Relaxed surfaces of CaCu2In (Pmma)

Miller indices refer to the conventional cell with roughly a = 5.3 Å, b = 4.1 Å, c = 7.4 Å. A slab's termination, or an adsorbate's site, needn't be the most stable one. Unless it was free, the lattice is the bulk crystal's, which may come from another functional.

A (100) slab with CO2H added as an adsorbate (1 C, 8 Ca, 16 Cu, 1 H, 8 In and 2 O atoms), relaxed in RPBE with the first 17 atoms held:
36
Lattice="7.4693 0 0 0 8.3145 0 0 0 25.6433" pbc="T T F"
Cu 7.401 2.079 6.539
Ca 5.239 0.028 7.43
In 2.601 2.079 7.389
Ca 5.239 4.129 7.43
In 2.507 6.236 7.385
Cu 0.782 0.013 7.754
Cu 0.782 4.144 7.754
Cu 0.033 6.236 8.9
Cu 0.009 2.079 8.979
In 4.866 2.079 10.138
In 4.875 6.236 10.099
Cu 6.733 4.172 10.2
Cu 6.733 8.3 10.2
Ca 2.231 0.009 10.292
Ca 2.231 4.148 10.292
Cu 7.443 2.079 11.575
Cu 0.026 6.236 11.568
Ca 5.228 0.004 12.817
Ca 5.226 4.151 12.821
Cu 0.731 0.012 12.912
In 2.579 2.092 13.048
Cu 0.722 4.15 12.952
In 2.602 6.214 13.02
Cu 7.417 2.073 14.204
Cu 0.022 6.245 14.17
Cu 6.633 4.167 15.308
Cu 6.705 8.299 15.347
In 4.952 2.04 15.687
In 4.897 6.271 15.719
Ca 2.226 8.292 15.67
Ca 2.237 4.149 15.856
Cu 0.046 6.244 16.641
O 1.867 4.562 18.108
C 1.098 5.562 18.143
O 0.917 6.154 19.358
H 1.448 5.637 20.007

A (100) slab with CO2H added as an adsorbate (1 C, 8 Ca, 16 Cu, 1 H, 8 In and 2 O atoms), relaxed in RPBE with the first 17 atoms held:
36
Lattice="7.4693 0 0 0 8.3145 0 0 0 25.6433" pbc="T T F"
Cu 7.401 2.079 6.539
Ca 5.239 0.028 7.43
In 2.601 2.079 7.389
Ca 5.239 4.129 7.43
In 2.507 6.236 7.385
Cu 0.782 0.013 7.754
Cu 0.782 4.144 7.754
Cu 0.033 6.236 8.9
Cu 0.009 2.079 8.979
In 4.866 2.079 10.138
In 4.875 6.236 10.099
Cu 6.733 4.172 10.2
Cu 6.733 8.3 10.2
Ca 2.231 0.009 10.292
Ca 2.231 4.148 10.292
Cu 7.443 2.079 11.575
Cu 0.026 6.236 11.568
Ca 5.216 0.019 12.806
Ca 5.217 4.138 12.811
Cu 0.726 0.012 12.938
Cu 0.725 4.147 12.949
In 2.596 6.228 13.048
In 2.567 2.081 13.075
Cu 7.454 6.239 14.124
Cu 7.416 2.082 14.215
Cu 6.655 0.007 15.31
Cu 6.645 4.163 15.308
In 4.929 2.073 15.701
In 4.899 6.244 15.661
Ca 2.207 8.313 15.795
Ca 2.218 4.122 15.864
Cu 7.466 6.266 16.578
C 1.512 6.13 17.778
O 2.141 5.087 18.063
O 2.075 7.335 18.253
H 2.885 7.101 18.766

A (100) slab with CO2H added as an adsorbate (1 C, 8 Ca, 16 Cu, 1 H, 8 In and 2 O atoms), relaxed in RPBE with the first 17 atoms held:
36
Lattice="7.4693 0 0 0 8.3145 0 0 0 25.6433" pbc="T T F"
Cu 7.401 2.079 6.539
Ca 5.239 0.028 7.43
In 2.601 2.079 7.389
Ca 5.239 4.129 7.43
In 2.507 6.236 7.385
Cu 0.782 0.013 7.754
Cu 0.782 4.144 7.754
Cu 0.033 6.236 8.9
Cu 0.009 2.079 8.979
In 4.866 2.079 10.138
In 4.875 6.236 10.099
Cu 6.733 4.172 10.2
Cu 6.733 8.3 10.2
Ca 2.231 0.009 10.292
Ca 2.231 4.148 10.292
Cu 7.443 2.079 11.575
Cu 0.026 6.236 11.568
Ca 5.192 4.196 12.796
Ca 5.184 8.277 12.803
Cu 0.708 0.013 12.937
Cu 0.701 4.145 12.966
In 2.569 2.095 13.068
In 2.534 6.214 13.113
Cu 7.396 6.253 14.147
Cu 7.38 2.069 14.16
Cu 6.63 4.199 15.304
Cu 6.573 8.282 15.331
In 4.969 2.103 15.54
In 4.713 6.215 15.653
Ca 2.084 0.069 15.899
Ca 2.099 4.022 16.11
Cu 7.323 6.246 16.58
O 1.95 1.709 17.446
C 1.953 2.455 18.498
O 2.056 3.706 18.454
H 1.862 1.949 19.481

A (100) slab (8 Ca, 16 Cu and 8 In atoms), relaxed in RPBE with the first 17 atoms held:
32
Lattice="7.4693 0 0 0 8.3145 0 0 0 25.6433" pbc="T T F"
Cu 7.401 2.079 6.539
Ca 5.239 0.028 7.43
In 2.601 2.079 7.389
Ca 5.239 4.129 7.43
In 2.507 6.236 7.385
Cu 0.782 0.013 7.754
Cu 0.782 4.144 7.754
Cu 0.033 6.236 8.9
Cu 0.009 2.079 8.979
In 4.866 2.079 10.138
In 4.875 6.236 10.099
Cu 6.733 4.172 10.2
Cu 6.733 8.3 10.2
Ca 2.231 0.009 10.292
Ca 2.231 4.148 10.292
Cu 7.443 2.079 11.575
Cu 0.026 6.236 11.568
Ca 5.218 4.164 12.834
Ca 5.216 8.309 12.837
Cu 0.708 0.013 12.914
Cu 0.705 4.146 12.914
In 2.573 2.08 13.034
In 2.582 6.234 12.987
Cu 7.413 2.078 14.226
Cu 7.448 6.239 14.158
Cu 6.663 4.174 15.373
Cu 6.656 8.301 15.38
Ca 2.199 4.19 15.681
In 4.84 6.234 15.723
Ca 2.2 8.282 15.681
In 4.945 2.084 15.759
Cu 0.037 6.236 16.595
